Relaxed structures: amorphous As33Se53S14

A learned potential made each cell by melting and quenching, and DFT then relaxed it at 0 K.

A cell of the glass, with its volume free (As32S14Se52), relaxed in r2SCAN+rVV10:
98
Lattice="14.1847 0 0 0 14.1847 0 0 0 14.1847" pbc="T T T"
S 9.618 2.233 0.155
S 4.455 12.366 0.189
Se 6.229 1.846 0.255
As 5.909 6.907 0.389
Se 1.879 9.727 0.719
S 1.49 6.371 1.113
S 11.821 9.885 1.134
As 11.347 12.103 1.06
As 0.864 4.191 1.278
Se 13.48 0.94 1.613
As 7.999 2.692 1.684
Se 7.298 8.493 1.659
Se 1.432 14.07 1.923
Se 12.787 4.477 2.001
Se 5.14 5.387 2.084
As 12.719 6.919 2.251
As 5.37 9.442 2.714
S 10.51 6.903 2.843
S 9.972 11.769 2.826
Se 2.238 10.226 2.971
Se 8.141 0.691 3.084
Se 2.164 4.209 3.411
Se 6.477 11.473 3.372
Se 10.364 1.048 3.835
Se 0.246 11.167 3.792
As 6.657 6.161 3.852
Se 1.015 13.394 4.087
As 11.256 12.999 4.243
Se 4.497 0.421 4.365
Se 13.688 7.276 4.432
Se 9.459 3.998 4.536
As 1.948 6.729 4.582
As 4.615 12.23 4.748
Se 5.398 8.077 4.756
Se 1.347 2.585 4.894
As 10.583 6.121 4.981
As 13.137 2.856 5.127
As 8.618 9.166 5.272
Se 11.005 9.771 5.336
Se 5.715 4.724 5.547
As 7.583 3.156 5.845
S 8.71 6.99 5.908
Se 10.004 12.434 6.203
Se 13.172 0.736 6.477
Se 2.617 10.12 6.539
Se 9.112 0.503 6.64
As 5.382 0.723 6.625
S 2.035 6.243 6.589
Se 5.86 12.554 6.804
Se 13.136 4.453 6.879
S 11.522 8.686 7.169
S 8.142 9.837 7.359
Se 3.308 1.043 7.871
As 11.321 3.227 7.893
Se 13.87 11.495 7.931
As 0.808 9.354 7.968
Se 7.776 3.876 8.147
Se 5.019 7.642 8.262
As 4.097 9.929 8.444
Se 7.889 0.058 8.654
Se 12.715 1.394 8.69
As 9.88 9.134 8.684
Se 4.592 4.334 9.246
Se 10.314 11.408 9.446
As 8.875 2.113 9.462
As 4.761 1.933 9.627
Se 1.009 3.582 9.659
S 11.239 4.56 9.768
Se 2.216 9.538 9.944
As 12.633 11.198 9.991
As 2.629 5.32 10.13
Se 7.76 6.486 10.324
Se 12.828 8.772 10.293
Se 7.048 10.102 10.346
As 5.85 7.935 10.484
S 4.414 12.334 10.69
As 2.546 13.611 10.703
Se 7.51 2.764 11.356
Se 11.922 3.263 11.408
Se 3.48 1.476 11.632
As 0.087 3.801 11.854
Se 13.934 6.182 11.979
As 11.142 9.01 12.049
Se 12.65 13.486 12.247
S 10.463 13.694 12.169
Se 3.185 4.981 12.518
As 8.378 7.294 12.516
As 5.693 12.846 12.521
Se 10.7 6.716 12.641
Se 6.629 10.593 12.602
Se 1.453 12.695 12.688
As 8.096 1.131 13.053
As 1.789 6.842 13.09
As 3.088 11.004 13.195
Se 13.381 1.231 13.506
Se 12.979 9.559 13.478
Se 9.656 12.079 13.507
S 7.657 5.653 13.892

A cell of the glass, with its volume free (As34S14Se54), relaxed in r2SCAN+rVV10:
102
Lattice="14.2206 0 0 0 14.2206 0 0 0 14.2206" pbc="T T T"
As 5.775 9.079 0.021
Se 7.22 13.065 0.112
Se 14.004 11.415 0.343
As 11.582 3.627 0.396
Se 6.087 4.102 0.54
Se 12.945 5.596 0.539
Se 11.071 8.885 0.541
As 9.256 11.764 0.479
S 10.793 13.459 0.454
Se 5.255 7.038 1.298
Se 3.635 12.37 1.553
Se 2.492 0.184 1.716
As 12.624 12.927 1.661
Se 0.526 2.77 1.837
As 8.479 6.881 1.942
Se 10.236 3.952 2.397
Se 4.181 1.595 2.589
S 8.501 9.046 2.638
Se 10.623 6.203 2.833
Se 2.235 8.005 2.781
As 0.8 4.86 3.048
Se 5.322 10.166 3.17
Se 11.697 11.282 3.168
Se 7.215 14.035 3.198
As 4.543 7.865 3.441
Se 13.212 7.948 3.372
As 3.24 11.251 3.637
Se 2.938 4.572 4.218
Se 11.735 0.697 4.352
Se 8.595 12.584 4.517
As 3.015 2.187 4.606
As 0.86 8.922 4.573
As 8.285 1.512 4.663
Se 13.37 4.307 4.703
Se 6.573 3.186 4.864
As 8.024 9.067 4.896
Se 7.255 6.721 5.142
As 11.954 12.624 5.138
S 3.968 12.845 5.142
Se 0.175 12.857 5.124
As 13.886 0.978 5.447
As 12.889 6.596 5.362
Se 10.289 8.879 5.645
Se 9.191 5.64 5.911
S 0.712 7.261 6.115
Se 4.875 2.204 6.168
As 7.486 13.938 6.224
S 3.953 7.871 6.656
Se 4.345 11.587 6.868
As 4.29 5.652 7.085
Se 9.829 2.867 7.224
Se 2.146 10.739 7.423
Se 12.758 0.843 7.608
As 9.852 7.275 7.619
Se 2.161 4.599 7.664
S 12.629 9.9 7.651
S 9.12 13.619 7.766
S 2.09 0.235 7.875
As 10.577 10.897 7.865
As 7.865 4.032 8.002
Se 7.771 8.365 8.129
S 12.676 5.015 8.264
As 2.786 8.664 8.431
As 9.32 1.251 9.008
As 13.497 11.53 9.026
As 0.232 0.311 9.234
Se 3.678 1.036 9.177
S 7.257 2.117 9.224
Se 4.927 5.716 9.416
As 13.517 6.782 9.423
Se 9.277 9.578 9.509
Se 9.043 5.429 9.665
S 11.433 12.118 9.691
Se 4.543 9.579 9.802
As 11.241 4.375 9.992
As 2.792 4.562 9.986
Se 0.434 2.51 10.217
As 4.306 13.127 10.249
Se 6.72 13.304 10.533
Se 1.059 5.965 10.973
Se 0.182 10.407 11.035
Se 11.861 6.377 11.163
Se 11.635 1.002 11.474
As 4.051 8.033 11.588
Se 4.898 3.136 11.803
Se 1.746 13.483 12.173
Se 6.36 7.786 12.285
Se 9.194 11.192 12.334
As 1.041 1.583 12.368
As 6.83 11.694 12.366
S 3.926 13.706 12.396
Se 9.728 1.833 12.586
As 12.649 10.891 12.63
S 13.253 0.537 12.921
Se 9.969 4.183 12.857
S 12.535 8.687 13.127
Se 6.464 2.178 13.365
Se 3.594 9.631 13.381
Se 9.188 7.656 13.934
As 0.44 4.035 13.954
As 3.871 3.321 14.062
Se 2.481 5.345 14.179

A cell of the glass, with its volume free (As32S14Se52), relaxed in r2SCAN+rVV10:
98
Lattice="14.0408 0 0 0 14.0408 0 0 0 14.0408" pbc="T T T"
Se 2.861 10.944 0.007
Se 10.425 1.464 0.185
As 0.979 1.811 0.224
Se 9.65 9.663 0.425
Se 4.127 6.403 0.47
Se 13.598 12.784 0.542
Se 2.688 3.458 0.643
Se 9.511 11.922 0.835
As 6.364 5.644 0.956
Se 13.35 3.296 1.2
As 11.937 9.36 1.225
As 6.914 14.029 1.182
Se 9.494 4.767 1.323
Se 9.182 2.464 1.842
As 12.611 6.205 1.834
As 3.79 7.969 2.334
S 6.201 3.962 2.521
As 1.231 4.069 2.527
Se 0.86 6.461 2.475
S 5.933 8.705 2.457
Se 5.198 0.898 2.589
Se 7.693 12.029 2.612
As 12.687 12.028 2.692
Se 3.684 13.105 2.673
Se 11.394 14.032 3.088
As 1.676 0.365 3.231
Se 11.826 8.035 3.239
As 9.194 5.882 3.503
Se 3.796 6.208 3.986
Se 0.634 12.332 4.041
Se 7.156 4.787 4.321
As 5.783 9.885 4.417
Se 8.569 9.614 4.535
Se 7.977 13.273 4.539
S 13.552 1.915 4.569
Se 3.157 9.758 4.691
S 12.319 5.235 4.805
S 10.371 4.512 4.878
S 2.757 1.199 5.05
As 12.265 0.193 5.357
As 3.574 7.744 5.897
Se 1.362 4.389 5.965
Se 5.947 8.209 6.124
As 8.441 11.332 6.095
S 10.638 11.982 6.145
As 1.009 2.024 6.261
Se 10.536 1.596 6.369
Se 5.767 1.678 6.509
Se 4.548 12.266 6.592
As 13.206 4.839 6.894
As 2.215 12.647 7.2
Se 11.378 8.799 7.337
Se 4.671 5.031 7.519
S 0.275 6.727 7.539
As 12.202 11.028 7.458
Se 1.021 9.501 7.745
Se 7.46 2.647 7.787
Se 8.273 6.203 7.831
As 5.229 13.992 8.149
Se 13.163 0.112 8.336
Se 10.03 4.833 8.553
As 11.026 1.236 8.709
Se 2.882 0.315 8.775
As 13.208 8.24 8.844
As 6.594 4.676 8.862
S 1.703 11.251 8.95
As 3.129 5.983 9.171
Se 9.287 13.621 9.158
Se 4.701 9.278 9.451
Se 8.495 9.993 9.479
S 2.351 3.925 9.757
S 11.915 11.14 9.788
Se 5.068 11.462 10.131
Se 13.162 4.909 10.283
As 13.325 12.832 10.395
As 7.72 7.963 10.523
As 9.551 4.992 10.98
Se 4.488 6.322 11.128
As 7.272 11.251 11.137
Se 9.925 7.329 11.309
Se 1.423 8.528 11.451
As 9.862 13.256 11.482
S 11.9 0.188 11.551
Se 5.164 1.053 11.609
As 1.119 4.376 11.606
As 3.919 8.619 11.643
Se 11.558 3.98 11.761
Se 0.739 2.01 11.868
Se 4.858 3.339 11.922
Se 8.83 1.239 12.414
Se 6.905 9.306 12.492
S 2.675 12.57 12.506
Se 13.314 11.03 13.046
Se 6.793 4.223 13.074
As 4.013 0.058 13.552
As 1.059 9.415 13.657
Se 12.372 7.498 13.803
S 5.72 12.604 13.959

A cell of the glass, with its volume free (As34S14Se54), relaxed in r2SCAN+rVV10:
102
Lattice="14.3029 0 0 0 14.3029 0 0 0 14.3029" pbc="T T T"
Se 2.211 0.383 0.244
Se 2.487 11.348 0.351
Se 8.882 0.419 0.501
As 1.768 2.826 0.453
As 12.474 8.827 0.494
As 1.554 9.184 0.622
Se 13.127 11.221 0.611
Se 10.11 8.823 0.796
As 7.159 11.522 0.877
Se 12.544 1.058 0.958
Se 5.777 9.618 1.43
Se 1.127 5.594 1.464
Se 5.474 13.114 1.454
As 10.829 13.747 1.609
Se 8.853 2.295 1.919
Se 3.694 3.023 1.943
S 4.625 6.512 1.893
As 4.096 11.214 2.193
Se 11.954 4.46 2.52
As 6.379 5.16 2.519
Se 12.707 8.082 2.792
Se 8.709 11.491 2.812
As 3.065 5.211 2.872
Se 2.318 8.616 2.868
As 12.33 2.115 3.089
Se 8.003 6.839 3.111
Se 0.661 13.363 3.262
As 14.098 4.974 3.458
S 7.591 1.712 3.618
Se 0.354 2.609 3.616
As 0.154 9.538 3.621
Se 2.722 13.298 4.394
As 9.042 0.274 4.615
Se 7.662 12.579 4.622
Se 5.771 4.807 4.845
Se 13.452 13.752 5.022
As 4.895 8.316 5.184
Se 4.95 10.767 5.28
S 10.195 3.488 5.407
As 7.702 6.173 5.422
As 10.689 11.478 5.404
Se 10.333 9.106 5.535
As 2.537 11.103 5.481
Se 14.225 8.497 5.786
Se 13.114 11.534 5.792
As 1.672 6.841 6.044
S 6.764 7.979 6.414
Se 11.665 6.394 6.466
Se 11.998 4.105 6.576
Se 8.636 2.924 6.835
Se 5.224 13.735 6.81
S 8.835 0.729 6.865
Se 5.329 1.737 7.101
Se 3.349 8.272 7.053
Se 1.45 1.839 7.244
S 2 12.141 7.439
S 10.029 11.98 7.513
Se 3.852 4.61 7.814
As 9.841 8.969 7.932
Se 12.434 0.536 7.997
Se 0.445 6.081 7.981
S 10.011 6.704 7.993
Se 6.203 10.699 8.389
As 3.439 2.314 8.534
As 12.008 11.627 8.619
Se 1.092 10.604 8.761
S 11.859 9.359 8.897
As 6.104 13.03 8.953
As 0.351 0.635 9.055
As 2.203 5.279 9.427
Se 11.089 0.389 9.903
S 4.031 13.121 9.898
Se 7.254 7.662 9.996
S 11.194 3.748 10.173
Se 3.124 7.372 10.2
As 7.567 10.041 10.291
Se 0.079 2.643 10.405
Se 8.275 2.065 10.726
Se 11.065 12.419 10.707
As 2.082 10.972 10.991
As 9.249 4.242 11.247
As 5.948 2.202 11.267
S 5.533 4.441 11.296
Se 0.295 9.454 11.654
As 12.37 2.614 11.769
Se 0.821 12.856 11.814
Se 11.039 7.006 11.857
As 1.464 7.349 11.937
As 5.972 7.597 12.069
Se 5.969 10.009 12.132
Se 4.528 13.211 12.083
As 2.533 0.297 12.207
S 2.663 3.627 12.815
As 9.365 8.445 12.82
Se 13.431 4.522 12.905
S 9.947 3.827 13.387
As 4.772 4.218 13.481
Se 3.101 7.849 13.636
Se 5.87 2.089 13.693
Se 7.697 6.947 13.66
As 11.419 5.535 13.76
Se 11.257 12.302 14.039

A cell of the glass, with its volume free (As32S14Se52), relaxed in r2SCAN+rVV10:
98
Lattice="14.0648 0 0 0 14.0648 0 0 0 14.0648" pbc="T T T"
As 5.451 3.687 0.24
Se 9.099 12.752 0.689
Se 3.737 7.603 0.8
Se 6.094 10.455 1.14
S 1.209 11.877 1.203
As 13.519 5.436 1.445
Se 5.506 12.679 1.571
Se 9.227 3.443 1.973
Se 13.219 11.42 1.99
S 13.535 3.232 2.055
Se 11.368 8.128 2.107
As 12.46 13.706 2.119
As 9.454 9.633 2.153
As 3.969 1.936 2.734
Se 3.041 4.191 2.711
As 6.376 7.73 2.756
As 2.973 8.702 2.802
As 10.112 13.232 2.81
As 9.01 5.684 2.946
Se 4.088 12.543 3.456
Se 10.403 2.34 3.624
Se 6.704 5.455 3.603
Se 1.893 1.121 3.702
Se 10.611 10.992 3.743
As 1.002 3.382 3.78
As 7.282 0.848 3.86
Se 1.536 7.036 3.852
Se 8.137 8.824 4.011
S 4.734 8.255 4.209
S 12.962 0.106 4.312
Se 5.439 2.233 4.625
Se 14.007 8.564 4.661
As 5.739 11.452 4.891
S 8.809 1.952 5.127
Se 9.688 5.49 5.255
Se 12.027 5.546 5.335
Se 1.315 11.892 5.517
As 12.967 12.21 5.454
Se 7.342 13.155 5.499
As 1.631 9.602 6.084
S 12.475 3.524 6.154
S 3.946 6.018 6.678
Se 2.983 2.685 6.992
As 6.243 6.123 7.049
Se 4.543 11.413 7.007
As 9.456 10.999 7.172
As 4.108 13.814 7.173
Se 12.351 13.653 7.296
Se 6.736 3.828 7.496
Se 11.13 9.241 7.491
Se 7.656 9.494 7.746
Se 11.453 3.541 8.1
As 1.188 1.649 8.322
Se 3.188 4.724 8.289
Se 0.769 9.592 8.375
As 0.813 7.174 8.628
As 9.377 7.944 8.55
Se 2.187 13.532 8.608
Se 5.83 0.447 8.756
As 12.079 12.152 9.168
S 6.08 6.475 9.336
Se 9.661 12.113 9.333
Se 12.607 6.881 9.392
Se 12.935 4.526 9.595
As 5.739 4.274 9.684
As 6.329 12.374 9.801
S 2.113 2.665 10.152
Se 4.493 9.416 10.356
Se 4.089 11.704 10.494
Se 7.858 2.415 10.635
Se 12.516 14.02 10.65
Se 2.054 6.861 10.742
S 9.633 8.679 10.69
Se 9.827 5.267 11.103
As 10.328 0.242 11.646
S 0.671 2.676 11.613
As 8.274 7.041 11.611
Se 1.074 11.198 11.578
As 6.099 1.109 11.844
S 7.101 13.146 11.807
Se 13.272 9.88 12.071
As 0.177 6.312 12.25
S 5.635 8.995 12.203
As 8.794 3.584 12.538
Se 3.711 3.382 12.712
Se 6.166 5.26 12.676
Se 2.75 13.984 12.837
Se 10.864 2.188 12.893
Se 10.908 12.566 13.25
As 0.668 12.872 13.294
As 1.847 2.046 13.505
Se 0.166 8.352 13.584
As 11.09 7.615 13.837
As 4.232 9.745 13.812
Se 11.741 5.249 13.891
S 1.225 5.319 14.014
Se 8.691 7.328 13.982
Se 6.84 1.636 14.058

A cell of the glass, with its volume free (As34S14Se54), relaxed in r2SCAN+rVV10:
102
Lattice="14.2157 0 0 0 14.2157 0 0 0 14.2157" pbc="T T T"
Se 5.88 10.499 0.241
As 10.203 12.281 0.182
Se 7.532 4.459 0.453
S 11.118 0.112 0.703
As 3.789 1.941 0.918
Se 13.692 4.202 0.875
As 1.781 4.996 1.056
Se 8.069 12.779 1.227
Se 5.31 5.442 1.251
As 12.433 6.197 1.381
As 8.338 0.955 1.539
As 1.696 8.599 1.741
As 13.558 11.301 1.738
S 2.288 0.53 1.893
Se 11.185 10.823 1.929
Se 10.322 5.21 2.107
Se 6.173 1.084 2.729
S 1.669 6.546 2.717
Se 8.075 8.409 2.795
Se 3.65 9.496 2.912
Se 5.217 13.07 2.935
Se 14.169 9.467 3.171
Se 13.826 13.014 3.441
As 5.198 5.5 3.62
As 11.485 13.502 3.614
Se 3.637 3.661 3.841
Se 3.235 13.937 3.751
Se 9.058 1.296 3.866
Se 11.411 1.718 3.946
As 10.244 8.274 3.891
Se 6.813 9.823 4.218
As 10.79 4.475 4.343
Se 13.13 4.927 4.319
As 8.624 11.419 4.433
Se 7.249 4.429 4.464
As 2.871 9.649 5.183
Se 0.165 1.692 5.538
S 2.411 4.339 5.63
Se 10.172 6.574 5.71
Se 9.952 9.797 5.679
S 11.398 12.867 5.794
Se 4.523 11.338 5.865
As 7.728 6.265 5.95
Se 4.175 7.815 6.081
Se 0.504 7.332 6.373
Se 7.751 12.563 6.353
S 1.952 2.613 6.525
Se 13.424 5.402 6.633
Se 13.184 9.116 6.554
As 9.693 14.03 6.711
Se 4.82 1.268 6.793
As 7 2.033 7.433
As 13.001 1.288 7.505
Se 11.203 2.985 7.504
S 2.131 13.835 7.87
Se 8.408 5.089 7.969
Se 4.202 10.897 8.144
Se 13.539 12.067 8.224
As 4.037 8.422 8.394
As 7.368 9.918 8.432
As 0.139 9.821 8.547
Se 6.394 4.079 8.596
As 4.113 0.203 8.833
S 10.378 13.375 8.791
Se 6.282 7.821 8.983
Se 7.152 0.419 9.214
Se 9.548 9.129 9.16
Se 14.138 2.499 9.264
Se 12.421 5.889 9.644
As 0.841 13.289 9.658
As 9.411 0.957 9.835
As 11.97 3.493 9.77
Se 1.874 5.74 10.127
S 12.886 9.127 10.142
Se 3.651 2.143 10.227
S 7.197 11.163 10.358
Se 2.032 11.37 10.596
As 9.378 10.841 10.855
Se 8.473 3.897 11.484
As 13.993 5.785 11.453
Se 5.276 5.855 11.645
As 0.131 8.263 11.643
Se 4.091 9.205 11.766
S 12.29 13.202 11.887
Se 9.058 0.029 12.041
As 3.173 0.593 12.06
As 3.068 4.947 12.063
Se 7.764 7.823 12.6
As 11.218 0.84 12.747
As 6.35 3.817 12.65
As 0.827 11.344 12.748
As 4.412 11.371 12.769
Se 0.006 13.623 12.939
Se 9.19 9.617 12.966
S 9.698 3.843 13.322
Se 1.94 2.087 13.471
S 2.114 6.454 13.543
Se 11.417 6.774 13.499
As 5.539 8.279 13.524
Se 12.883 8.666 13.518
Se 5.039 0.509 13.608
S 2.551 11.558 14.159
